Relaxed structures from a DFT study of these cases:
- an O vacancy with added 2 F near the interface of amorphous HfO2 on amorphous In3GaZn2O8
- an O vacancy near the interface of amorphous HfO2 on amorphous In3GaZn2O8

They can include metastable forms and reference structures, such as a clean host or a free molecule. Learned potentials proposed many of the starting structures, and made any amorphous part.

A periodic cell (F2Ga10Hf40In30O159Zn20), relaxed in r2SCAN:
261
Lattice="11 0 0 0 11 0 0 0 26.6804" pbc="T T T"
O 4.347 5.721 0.329
In 1.721 9.245 0.271
O 5.061 10.991 0.516
Ga 0.838 4.073 0.737
O 3.468 8.247 0.729
O 10.505 5.381 0.909
In 9.622 1.824 0.955
Zn 5.067 1.862 1.071
O 0.401 7.774 1.127
O 6.993 5.291 1.437
Zn 6.909 7.391 1.429
O 7.423 9.637 1.48
O 8.856 7.33 1.599
In 9.625 9.377 1.804
O 0.576 2.606 1.91
O 0.712 10.19 1.924
In 1.866 0.939 2.018
O 1.937 5.032 1.987
In 4.852 9.493 1.963
In 3.657 6.485 2.106
Zn 7.226 0.402 2.273
In 8.878 5.248 2.334
O 3.562 2.149 2.398
Ga 0.733 6.444 2.402
O 9.241 0.391 2.483
O 6.405 2.254 2.524
Zn 5.924 4.102 2.469
O 9.127 3.181 2.758
O 5.378 7.594 2.755
O 3.13 10.397 2.962
Zn 3.021 3.776 3.297
O 2.12 7.313 3.301
O 4.589 5.004 3.475
O 5.795 10.691 3.532
O 10.516 5.891 3.661
Zn 4.277 0.867 3.803
In 1.561 9.22 3.752
O 10.287 9.074 3.903
Zn 7.744 2.407 3.976
In 10.982 3.4 3.961
O 0.689 1.281 4.242
O 7.896 5.605 4.231
In 9.957 0.114 4.528
In 5.777 6.572 4.647
In 9.246 7.357 4.664
O 1.855 3.892 4.811
O 7.289 8.084 4.837
O 8.019 0.676 4.95
In 6.643 9.926 5.313
O 3.522 1.376 5.444
O 9.806 3.69 5.632
O 7.066 3.068 5.688
O 3.875 6.905 5.719
O 1.865 9.17 5.815
Ga 8.08 4.636 5.852
In 1.554 1.295 6.198
In 2.628 5.263 6.189
O 6.311 5.487 6.332
O 4.74 9.712 6.329
O 10.716 0.06 6.519
O 9.88 7.943 6.543
Ga 3.397 8.44 6.605
Zn 5.483 3.558 6.835
Ga 4.254 0.427 6.862
In 7.616 1.386 6.996
Zn 0.307 9.17 6.976
O 7.481 10.307 7.177
O 5.557 1.56 7.417
O 1.019 5.605 7.407
O 3.807 4.198 7.471
O 8.79 5.318 7.462
In 10.608 4.033 7.626
O 2.707 0.364 7.822
O 0.871 2.333 7.904
Ga 9.101 7.088 7.934
O 9.1 2.325 8.054
Zn 6.382 6.081 8.12
O 2.975 8.088 8.41
In 10.344 0.566 8.56
O 6.329 4.05 8.727
O 7.506 7.59 8.73
O 0.557 9.734 8.861
Zn 1.389 6.699 8.975
In 7.032 9.726 9.105
O 10.373 7.047 9.262
Zn 2.109 2.05 9.374
Zn 5.417 1.312 9.463
In 4.335 4.451 9.52
In 2.657 9.961 9.451
O 7.278 0.98 9.589
In 8.092 3.493 9.577
O 4.879 10.379 9.578
O 10.117 4.311 9.746
O 9.11 10.003 9.714
O 5.318 6.386 9.75
O 3.996 2.464 9.896
O 2.674 5.633 10.172
Ga 10.534 8.789 10.267
O 10.471 1.201 10.498
In 3.73 7.378 10.639
O 2.292 0.54 10.726
O 1.283 7.851 10.737
Ga 9.787 5.941 10.787
In 6.973 7.08 11.048
O 7.977 5.275 11.08
O 6.56 9.097 11.129
In 8.538 0.571 11.216
O 1.655 3.029 11.162
O 9.144 7.672 11.337
O 8.504 2.714 11.478
In 10.612 3.063 11.545
O 3.438 9.169 11.578
Ga 5.077 10.151 11.578
Zn 0.766 0.397 11.873
In 3.544 1.965 11.956
O 5.406 0.929 12.139
In 2.028 4.861 12.064
O 10.864 9.679 12.06
O 4.031 4.105 12.151
O 10.846 5.244 12.174
O 5.159 6.894 12.439
Zn 7.768 3.96 12.699
In 1.39 8.349 12.779
O 8.128 10.65 13.009
O 10.753 1.552 13.125
In 9.142 8.789 13.113
Ga 4.873 5.27 13.262
O 2.221 6.476 13.465
O 2.534 0.998 13.551
O 5.18 9.94 13.622
F 7.545 2.116 13.744
O 6.41 4.491 13.822
O 1.204 3.911 13.94
O 10.687 7.55 13.911
Zn 5.79 8.119 13.901
O 7.634 7.655 13.953
Hf 6.43 0.508 14.218
F 9.234 4.458 14.188
Zn 3.384 10.41 14.344
Hf 0.092 5.644 14.364
Zn 9.653 0.798 14.603
Hf 1.119 2.041 14.691
O 2.227 8.808 14.71
O 4.265 5.343 15.043
O 5.131 1.991 15.058
Hf 3.084 7.007 15.414
O 0.417 10.998 15.39
O 8.091 0.22 15.482
Zn 8.194 6.754 15.502
O 10.349 2.485 15.635
O 4.866 8.025 15.636
Hf 5.793 3.903 15.714
O 1.449 5.893 15.952
O 9.886 5.85 16.071
O 2.408 2.421 16.225
O 5.808 10.834 16.186
O 3.07 10.774 16.296
O 7.435 2.761 16.388
O 7.024 5.383 16.391
Hf 9.183 3.868 16.502
Hf 1.319 9.791 16.629
Hf 4.319 1.26 16.829
O 7.613 7.947 17.021
Hf 5.782 8.97 17.167
Hf 7.766 0.898 17.326
O 4.668 3.444 17.333
O 2.492 7.832 17.331
O 10.759 8.262 17.359
O 0.094 4.144 17.625
Hf 0.66 6.454 17.749
O 9.475 10.686 17.708
Hf 1.979 3.34 17.915
O 9.236 2.102 18.238
O 5.911 1.281 18.331
O 8.61 4.658 18.272
Hf 7.042 6.039 18.34
Hf 9.014 8.808 18.332
O 5.288 7.396 18.391
O 4.469 9.896 18.522
O 7.2 10.025 18.508
O 1.268 10.681 18.467
O 3.341 1.92 18.674
O 2.175 5.192 18.756
O 0.872 2.143 19.128
Hf 10.473 0.567 19.241
Hf 3.581 8.145 19.347
Hf 5.224 3.016 19.431
O 5.96 4.842 19.364
Hf 10.039 3.675 19.465
O 10.656 5.87 19.543
O 8.317 7.188 19.486
O 1.449 7.695 19.721
O 9.997 9.455 20.006
Hf 5.884 10.704 20.029
Hf 2.49 0.669 20.071
O 6.81 2.45 20.504
O 4.497 1.034 20.722
O 9.812 1.935 20.723
Hf 1.512 5.77 20.681
O 3.603 6.599 20.675
O 2.7 9.691 20.714
O 8.722 4.498 20.78
O 5.08 9.042 20.91
O 0.629 0.173 21.008
O 4.268 3.69 21.137
O 0.491 3.98 21.056
Hf 9.274 6.357 21.154
Hf 0.686 9.067 21.192
O 7.328 10.668 21.373
O 2.288 1.91 21.711
O 0.089 6.975 21.903
Hf 7.466 3.475 22.002
Hf 0.311 2.127 22.093
O 8.007 7.626 22.095
Hf 4.393 5.489 22.212
O 6.405 5.203 22.389
Hf 4.137 2.139 22.644
O 2.256 5.634 22.562
Hf 3.9 9.121 22.579
Hf 8.194 9.54 22.665
O 1.954 8.557 22.818
O 10.209 9.403 22.8
O 4.187 0.018 23.111
O 8.852 5.392 23.113
O 6.174 2.349 23.261
O 8.88 2.614 23.288
O 4.8 7.362 23.281
O 4.03 4.046 23.62
O 0.598 0.662 23.734
O 0.432 3.237 23.819
Hf 7.249 6.596 23.812
Hf 1.344 6.871 23.845
O 7.265 8.657 24.27
O 8.606 10.927 24.262
Hf 9.724 4.193 24.541
O 3.206 1.824 24.553
Hf 7.508 1.708 24.695
Hf 10.496 10.241 24.699
O 6.124 0.184 24.929
O 10.921 5.902 24.913
O 3.733 9.187 24.861
O 5.748 5.78 24.999
O 2.794 6.298 25.069
O 0.579 8.498 25.245
Hf 4.118 0.107 25.258
Hf 1.174 1.879 25.28
O 8.05 3.509 25.51
O 8.378 6.284 25.519
Hf 3.87 4.298 25.592
Hf 4.48 7.372 25.594
Hf 7.274 9.885 26.085
O 10.839 0.553 26.213
O 10.601 3.111 26.199
O 9.284 9.144 26.224
O 5.306 3.122 26.332
O 2.173 3.501 26.279
Zn 6.763 4.693 26.309
Hf 10.021 7.105 26.359
O 2.381 0.303 26.514
O 6.036 8.28 26.563
O 7.917 0.957 26.657

A periodic cell (F2Ga10Hf40In30O159Zn20, charge +1, net moment 1 μB), relaxed in r2SCAN:
261
Lattice="11 0 0 0 11 0 0 0 26.6804" pbc="T T T"
O 4.356 5.724 0.337
In 1.732 9.248 0.279
O 5.075 10.992 0.523
Ga 0.848 4.075 0.745
O 3.481 8.25 0.738
O 10.517 5.383 0.915
In 9.636 1.824 0.963
Zn 5.081 1.864 1.074
O 0.412 7.778 1.135
O 7.004 5.293 1.444
Zn 6.922 7.395 1.435
O 7.437 9.639 1.485
O 8.869 7.333 1.609
In 9.639 9.38 1.811
O 0.585 2.608 1.915
O 0.727 10.194 1.934
In 1.88 0.944 2.021
O 1.948 5.032 2
In 4.866 9.496 1.972
In 3.67 6.488 2.116
Zn 7.24 0.407 2.274
In 8.888 5.251 2.341
O 3.574 2.157 2.398
Ga 0.746 6.448 2.408
O 9.252 0.393 2.492
O 6.41 2.256 2.539
Zn 5.929 4.105 2.471
O 9.138 3.186 2.775
O 5.393 7.597 2.763
O 3.147 10.405 2.971
Zn 3.031 3.779 3.304
O 2.133 7.313 3.314
O 4.6 5.007 3.489
O 5.816 10.694 3.542
O 10.531 5.889 3.669
Zn 4.302 0.879 3.796
In 1.581 9.225 3.758
O 10.306 9.082 3.915
Zn 7.751 2.412 3.986
In 10.992 3.414 3.966
O 0.704 1.296 4.248
O 7.914 5.612 4.246
In 9.977 0.124 4.532
In 5.801 6.577 4.649
In 9.265 7.366 4.667
O 1.87 3.881 4.83
O 7.309 8.09 4.854
O 8.042 0.688 4.965
In 6.668 9.935 5.321
O 3.549 1.393 5.441
O 7.096 3.079 5.71
O 9.829 3.707 5.654
O 3.9 6.91 5.728
O 1.889 9.183 5.825
Ga 8.104 4.651 5.868
In 1.582 1.323 6.19
In 2.654 5.269 6.182
O 6.333 5.503 6.348
O 4.764 9.722 6.345
O 10.744 0.079 6.529
O 9.9 7.945 6.552
Ga 3.421 8.447 6.605
Ga 4.283 0.444 6.849
Zn 5.509 3.571 6.835
In 7.655 1.395 7.007
Zn 0.322 9.184 6.973
O 7.508 10.317 7.187
O 5.588 1.568 7.425
O 1.052 5.612 7.415
O 3.825 4.196 7.471
O 8.802 5.322 7.497
In 10.64 4.048 7.628
O 2.745 0.401 7.833
O 0.894 2.341 7.92
Ga 9.123 7.099 7.946
O 9.127 2.331 8.097
Zn 6.391 6.118 8.124
O 3.006 8.09 8.418
In 10.406 0.593 8.571
O 6.343 4.071 8.737
O 7.533 7.611 8.76
O 0.599 9.751 8.865
Zn 1.414 6.7 8.979
In 7.072 9.75 9.118
O 10.403 7.074 9.269
Zn 2.165 2.05 9.359
In 2.698 9.968 9.435
Zn 5.436 1.323 9.45
In 4.356 4.471 9.509
O 7.286 0.966 9.613
In 8.122 3.565 9.57
O 4.911 10.378 9.608
O 9.159 10.038 9.725
O 10.155 4.345 9.754
O 5.343 6.414 9.764
O 4.031 2.484 9.916
O 2.695 5.622 10.191
Ga 10.582 8.818 10.271
O 10.542 1.212 10.537
In 3.735 7.384 10.64
O 2.341 0.545 10.713
O 1.32 7.845 10.741
Ga 9.826 5.982 10.798
O 8.014 5.315 11.094
In 7.002 7.122 11.057
In 8.577 0.593 11.203
O 1.677 3.012 11.198
O 6.641 9.161 11.188
O 9.188 7.711 11.345
O 8.528 2.739 11.466
In 10.63 3.108 11.528
O 3.468 9.172 11.6
Ga 5.1 10.162 11.588
Zn 0.847 0.437 11.903
In 3.569 1.985 11.966
In 2.049 4.853 12.092
O 10.937 9.707 12.066
O 5.415 0.943 12.188
O 4.04 4.105 12.195
O 10.874 5.26 12.183
O 5.194 6.907 12.449
Zn 7.789 3.991 12.691
In 1.425 8.342 12.782
O 10.706 1.553 13.124
In 9.206 8.804 13.127
O 8.28 10.725 13.066
Ga 4.901 5.286 13.273
O 2.447 0.956 13.488
O 2.238 6.462 13.486
O 5.19 9.954 13.641
F 7.589 2.112 13.753
O 6.419 4.465 13.825
O 10.72 7.554 13.918
Zn 5.814 8.133 13.914
O 1.158 3.872 13.974
O 7.667 7.698 13.954
Hf 6.372 0.552 14.244
F 9.24 4.474 14.194
Zn 3.374 10.401 14.339
Zn 9.475 0.895 14.447
Hf 0.113 5.642 14.383
Hf 1.091 1.979 14.732
O 2.238 8.805 14.716
O 5.103 2.002 15.052
O 4.294 5.362 15.058
O 0.414 0.004 15.384
Hf 3.097 7.016 15.432
O 8.06 0.234 15.491
Zn 8.22 6.786 15.499
O 10.228 2.404 15.58
O 4.88 8.035 15.639
Hf 5.785 3.918 15.727
O 1.465 5.892 15.967
O 9.895 5.868 16.078
O 2.382 2.402 16.22
O 5.799 10.848 16.189
O 3.068 10.786 16.278
O 7.411 2.758 16.395
O 7.08 5.364 16.378
Hf 9.134 3.909 16.513
Hf 1.308 9.801 16.631
Hf 4.313 1.257 16.855
O 7.614 7.947 17.026
Hf 5.783 8.977 17.178
O 4.643 3.438 17.326
O 2.496 7.84 17.335
Hf 7.771 0.913 17.356
O 10.765 8.28 17.357
O 0.075 4.08 17.562
O 9.474 10.692 17.712
Hf 0.678 6.483 17.757
Hf 1.976 3.338 17.915
O 9.228 2.105 18.243
O 5.914 1.286 18.342
O 8.611 4.66 18.278
Hf 7.045 6.059 18.337
Hf 9.016 8.817 18.337
O 5.295 7.403 18.392
O 4.468 9.908 18.517
O 7.199 10.031 18.509
O 1.269 10.694 18.462
O 3.336 1.912 18.674
O 2.16 5.181 18.75
O 0.871 2.153 19.136
Hf 10.478 0.564 19.252
O 5.957 4.845 19.33
Hf 5.224 3.023 19.445
Hf 3.584 8.152 19.366
Hf 10.051 3.67 19.469
O 10.664 5.853 19.518
O 8.323 7.187 19.486
O 1.452 7.691 19.713
O 10.002 9.458 20.005
Hf 5.881 10.704 20.042
Hf 2.491 0.674 20.087
O 6.81 2.467 20.509
O 4.498 1.037 20.727
O 9.814 1.936 20.723
Hf 1.515 5.765 20.687
O 3.603 6.59 20.668
O 2.696 9.692 20.715
O 8.726 4.494 20.772
O 5.071 9.039 20.905
O 0.629 0.172 21.013
O 4.267 3.696 21.139
O 0.489 3.983 21.062
Hf 9.277 6.351 21.158
Hf 0.687 9.065 21.202
O 7.329 10.662 21.376
O 2.288 1.913 21.722
O 0.094 6.973 21.888
Hf 7.479 3.481 22.015
Hf 0.309 2.127 22.108
O 8.019 7.624 22.097
Hf 4.397 5.495 22.223
O 6.41 5.206 22.387
O 2.26 5.636 22.566
Hf 3.901 9.123 22.594
Hf 4.143 2.143 22.655
Hf 8.201 9.539 22.673
O 1.958 8.556 22.821
O 10.218 9.4 22.803
O 4.194 0.021 23.116
O 8.856 5.382 23.108
O 6.184 2.351 23.264
O 8.899 2.61 23.29
O 4.802 7.365 23.28
O 4.038 4.049 23.626
O 0.604 0.665 23.739
O 0.445 3.241 23.826
Hf 7.258 6.594 23.818
Hf 1.355 6.87 23.858
O 7.272 8.655 24.273
O 8.616 10.924 24.267
Hf 9.734 4.194 24.549
O 3.218 1.828 24.561
Hf 7.519 1.707 24.701
Hf 10.506 10.241 24.708
O 6.135 0.185 24.934
O 10.928 5.904 24.915
O 3.742 9.188 24.864
O 5.756 5.784 25.003
O 2.804 6.3 25.075
Hf 4.129 0.109 25.267
Hf 1.184 1.88 25.287
O 0.591 8.498 25.251
O 8.055 3.512 25.506
O 8.392 6.282 25.52
Hf 3.879 4.299 25.601
Hf 4.49 7.375 25.606
Hf 7.285 9.886 26.092
O 10.851 0.552 26.22
O 10.609 3.112 26.204
O 9.294 9.143 26.229
O 5.318 3.127 26.339
O 2.182 3.503 26.286
Zn 6.774 4.696 26.315
Hf 10.031 7.107 26.367
O 2.393 0.305 26.519
O 6.049 8.281 26.568
O 7.928 0.961 26.664

A periodic cell (F2Ga10Hf40In30O159Zn20, charge +2), relaxed in r2SCAN:
261
Lattice="11 0 0 0 11 0 0 0 26.6804" pbc="T T T"
O 7.909 0.947 0.026
O 4.359 5.724 0.343
In 1.726 9.248 0.275
O 5.065 0.006 0.537
Ga 0.852 4.078 0.746
O 3.472 8.25 0.742
O 10.516 5.388 0.925
In 9.644 1.827 0.965
Zn 5.048 1.882 1.071
O 0.398 7.787 1.147
O 7.003 5.312 1.45
Zn 6.926 7.412 1.451
O 7.439 9.618 1.489
O 8.865 7.335 1.639
In 9.653 9.381 1.809
O 0.582 2.614 1.923
O 0.73 10.2 1.94
In 1.881 0.948 2.018
O 1.945 5.035 2.006
In 4.845 9.498 1.969
In 3.665 6.492 2.116
Zn 7.219 0.429 2.172
In 8.885 5.244 2.348
O 3.567 2.164 2.408
Ga 0.74 6.449 2.413
O 9.23 0.39 2.487
O 6.401 2.264 2.537
Zn 5.92 4.115 2.454
O 9.13 3.182 2.793
O 5.389 7.604 2.769
O 3.147 10.414 2.986
Zn 3.024 3.787 3.309
O 2.128 7.314 3.32
O 4.601 5.009 3.495
O 5.829 10.711 3.506
O 10.524 5.884 3.675
Zn 4.307 0.884 3.798
In 1.578 9.227 3.759
O 10.301 9.089 3.918
Zn 7.728 2.389 3.985
In 10.994 3.415 3.968
O 0.7 1.298 4.25
O 7.907 5.606 4.263
In 9.969 0.13 4.528
In 5.796 6.569 4.649
In 9.258 7.371 4.655
O 1.869 3.887 4.841
O 7.297 8.077 4.883
O 8.036 0.693 4.983
In 6.661 9.94 5.293
O 3.566 1.411 5.448
O 7.101 3.069 5.734
O 9.838 3.702 5.668
O 3.91 6.915 5.737
O 1.889 9.191 5.826
Ga 8.124 4.636 5.87
In 1.586 1.312 6.183
In 2.667 5.274 6.182
O 4.759 9.739 6.326
O 6.313 5.468 6.361
O 10.736 0.079 6.527
O 9.911 7.927 6.543
Ga 3.422 8.459 6.601
Zn 5.526 3.576 6.84
Ga 4.288 0.454 6.859
In 7.658 1.376 7.034
Zn 0.316 9.185 6.964
O 7.474 10.307 7.179
O 1.075 5.607 7.434
O 5.581 1.599 7.451
O 3.848 4.202 7.478
O 8.795 5.309 7.508
In 10.655 4.045 7.636
O 2.743 0.4 7.831
O 0.898 2.337 7.913
Ga 9.128 7.092 7.937
O 9.127 2.327 8.113
Zn 6.394 6.113 8.133
O 3.011 8.091 8.415
In 10.42 0.596 8.571
O 6.341 4.063 8.748
O 7.539 7.598 8.746
O 0.597 9.749 8.858
Zn 1.416 6.711 8.99
In 7.069 9.724 9.111
O 10.409 7.074 9.261
Zn 2.162 2.049 9.357
In 2.693 9.963 9.432
Zn 5.45 1.325 9.488
In 4.363 4.465 9.539
O 7.284 0.929 9.592
In 8.141 3.609 9.561
O 4.901 10.386 9.595
O 9.156 10.042 9.717
O 10.177 4.35 9.753
O 5.359 6.401 9.775
O 4.027 2.472 9.909
O 2.696 5.637 10.187
Ga 10.578 8.828 10.268
O 10.55 1.206 10.539
In 3.759 7.382 10.647
O 2.332 0.544 10.708
O 1.308 7.847 10.73
Ga 9.84 5.989 10.8
O 8.032 5.315 11.095
In 7.008 7.112 11.094
In 8.581 0.595 11.207
O 1.684 3.018 11.188
O 6.614 9.142 11.162
O 9.192 7.719 11.335
O 8.526 2.735 11.438
In 10.633 3.105 11.54
O 3.454 9.173 11.583
Ga 5.091 10.158 11.581
Zn 0.856 0.451 11.922
In 3.568 1.992 11.968
O 5.419 0.945 12.143
In 2.052 4.859 12.09
O 10.949 9.71 12.058
O 4.056 4.118 12.156
O 10.884 5.264 12.175
O 5.188 6.913 12.447
Zn 7.792 3.967 12.692
In 1.428 8.343 12.781
O 8.256 10.702 13.046
O 10.713 1.552 13.12
In 9.206 8.805 13.128
Ga 4.9 5.288 13.27
O 2.443 0.956 13.475
O 2.258 6.476 13.469
O 5.183 9.969 13.621
F 7.59 2.105 13.733
O 6.42 4.468 13.815
O 10.72 7.555 13.906
O 7.656 7.676 13.916
Zn 5.809 8.146 13.913
O 1.175 3.884 13.957
Hf 6.395 0.547 14.245
F 9.248 4.458 14.154
Zn 3.37 10.409 14.344
Hf 0.1 5.643 14.38
Zn 9.534 0.848 14.497
Hf 1.089 2.006 14.735
O 2.237 8.809 14.713
O 5.107 1.996 15.038
O 4.287 5.357 15.049
O 0.397 0.005 15.375
Hf 3.096 7.017 15.428
O 8.065 0.22 15.491
Zn 8.191 6.775 15.483
O 10.261 2.437 15.589
O 4.879 8.041 15.629
Hf 5.787 3.912 15.72
O 1.451 5.907 15.958
O 9.869 5.854 16.05
O 2.387 2.415 16.219
O 5.793 10.844 16.178
O 3.054 10.796 16.274
O 7.417 2.751 16.381
O 7.062 5.364 16.38
Hf 9.141 3.9 16.513
Hf 1.299 9.801 16.632
Hf 4.315 1.26 16.848
O 7.615 7.946 17.015
Hf 5.785 8.976 17.178
O 4.654 3.432 17.321
O 2.497 7.844 17.331
Hf 7.773 0.911 17.354
O 10.766 8.275 17.352
O 0.083 4.107 17.58
O 9.477 10.692 17.712
Hf 0.691 6.486 17.768
Hf 1.974 3.34 17.92
O 9.23 2.107 18.24
O 5.917 1.284 18.337
O 8.61 4.66 18.279
Hf 7.043 6.054 18.337
Hf 9.017 8.813 18.333
O 5.293 7.4 18.387
O 4.469 9.907 18.515
O 7.2 10.028 18.504
O 1.267 10.692 18.459
O 3.338 1.912 18.672
O 2.171 5.184 18.754
O 0.869 2.151 19.134
Hf 10.476 0.564 19.254
O 5.959 4.841 19.337
Hf 5.225 3.019 19.443
Hf 3.587 8.151 19.365
Hf 10.05 3.673 19.471
O 10.664 5.86 19.526
O 8.32 7.188 19.484
O 1.453 7.689 19.709
O 10.005 9.453 20.001
Hf 5.883 10.703 20.04
Hf 2.494 0.67 20.082
O 6.809 2.457 20.511
O 4.498 1.033 20.726
O 9.814 1.939 20.727
Hf 1.517 5.765 20.692
O 3.604 6.593 20.674
O 2.696 9.689 20.714
O 8.728 4.496 20.78
O 5.072 9.038 20.904
O 0.631 0.172 21.012
O 4.271 3.692 21.142
O 0.495 3.981 21.06
Hf 9.276 6.356 21.156
Hf 0.687 9.064 21.2
O 7.332 10.661 21.374
O 2.292 1.91 21.72
O 0.095 6.975 21.894
Hf 7.478 3.475 22.013
Hf 0.316 2.126 22.104
O 8.017 7.626 22.101
Hf 4.398 5.49 22.221
O 6.411 5.201 22.39
O 2.261 5.633 22.571
Hf 3.901 9.121 22.592
Hf 4.142 2.14 22.654
Hf 8.197 9.54 22.674
O 1.957 8.556 22.824
O 10.212 9.408 22.805
O 4.197 0.018 23.12
O 8.857 5.385 23.118
O 6.184 2.349 23.275
O 8.884 2.609 23.306
O 4.802 7.364 23.285
O 4.038 4.047 23.627
O 0.604 0.663 23.743
O 0.439 3.238 23.827
Hf 7.257 6.589 23.814
Hf 1.355 6.869 23.856
O 7.268 8.65 24.277
O 8.605 10.921 24.289
O 3.216 1.825 24.563
Hf 9.732 4.189 24.552
Hf 7.505 1.714 24.713
Hf 10.504 10.242 24.706
O 6.132 0.182 24.947
O 10.928 5.902 24.92
O 3.739 9.187 24.871
O 5.756 5.784 25.005
O 2.805 6.299 25.081
Hf 4.125 0.107 25.268
Hf 1.185 1.883 25.287
O 0.586 8.496 25.255
O 8.067 3.501 25.54
O 8.386 6.282 25.532
Hf 3.881 4.301 25.6
Hf 4.487 7.373 25.603
Hf 7.289 9.87 26.072
O 10.845 0.555 26.223
O 10.617 3.117 26.211
O 9.295 9.137 26.236
O 5.328 3.131 26.338
O 2.189 3.5 26.294
Zn 6.785 4.711 26.316
Hf 10.032 7.101 26.365
O 2.389 0.305 26.525
O 6.045 8.285 26.579
